Relaxed crystal structures

W2N3 (P63/mmc), relaxed in vdW-DF-cx:
{"group": "P6_3/mmc", "cell": {"a": 2.889, "c": 15.433}, "sites": [["W", "4f", "1/3", "2/3", 0.6557], ["N", "2c", "1/3", "2/3", 0.25], ["N", "4f", "1/3", "2/3", 0.0831]]}

Ho4Cd (I4/mmm), relaxed in vdW-DF-cx:
{"group": "I4/mmm", "cell": {"a": 3.458, "c": 22.864}, "sites": [["Ho", "4e", 0, 0, 0.1969], ["Ho", "4e", 0, 0, 0.4095], ["Cd", "2a", 0, 0, 0]]}

MoGe2 (Pnma), relaxed in vdW-DF-cx:
{"group": "Pnma", "cell": {"a": 6.334, "b": 3.443, "c": 8.561}, "sites": [["Mo", "4c", 0.2503, 0.25, 0.1712], ["Ge", "4c", 0.0619, 0.25, 0.8673], ["Ge", "4c", 0.1356, 0.25, 0.459]]}

Rh5Cu (P4/mmm), relaxed in vdW-DF-cx:
{"group": "P4/mmm", "cell": {"a": 2.679, "c": 11.11}, "sites": [["Rh", "1a", 0, 0, 0], ["Rh", "2g", 0, 0, 0.338], ["Rh", "2h", 0.5, 0.5, 0.1713], ["Cu", "1d", 0.5, 0.5, 0.5]]}

Li4Pd3 (I4/mmm), relaxed in vdW-DF-cx:
{"group": "I4/mmm", "cell": {"a": 2.983, "c": 20.963}, "sites": [["Li", "4e", 0, 0, 0.2904], ["Li", "4e", 0, 0, 0.4296], ["Pd", "2a", 0, 0, 0], ["Pd", "4e", 0, 0, 0.1422]]}

Li4Pd3 (R-3m), relaxed in vdW-DF-cx:
{"group": "R-3m", "cell": {"a": 4.204, "c": 18.402}, "sites": [["Pd", "3a", 0, 0, 0], ["Pd", "6c", 0, 0, 0.4271], ["Li", "6c", 0, 0, 0.141], ["Li", "6c", 0, 0, 0.2869]]}

TaGa3 (I4/mmm), relaxed in vdW-DF-cx:
{"group": "I4/mmm", "cell": {"a": 3.787, "c": 8.667}, "sites": [["Ta", "2a", 0, 0, 0], ["Ga", "2b", 0, 0, 0.5], ["Ga", "4d", 0, 0.5, 0.25]]}

Li4Pd3 (I4/mmm), relaxed in LDA:
{"group": "I4/mmm", "cell": {"a": 2.913, "c": 20.547}, "sites": [["Li", "4e", 0, 0, 0.2902], ["Li", "4e", 0, 0, 0.4296], ["Pd", "2a", 0, 0, 0], ["Pd", "4e", 0, 0, 0.1421]]}

Rh5Cu (P-3m1), relaxed in vdW-DF-cx:
{"group": "P-3m1", "cell": {"a": 2.67, "c": 12.945}, "sites": [["Cu", "1a", 0, 0, 0], ["Rh", "2d", "1/3", "2/3", 0.163], ["Rh", "2d", "1/3", "2/3", 0.6691], ["Rh", "1b", 0, 0, 0.5]]}
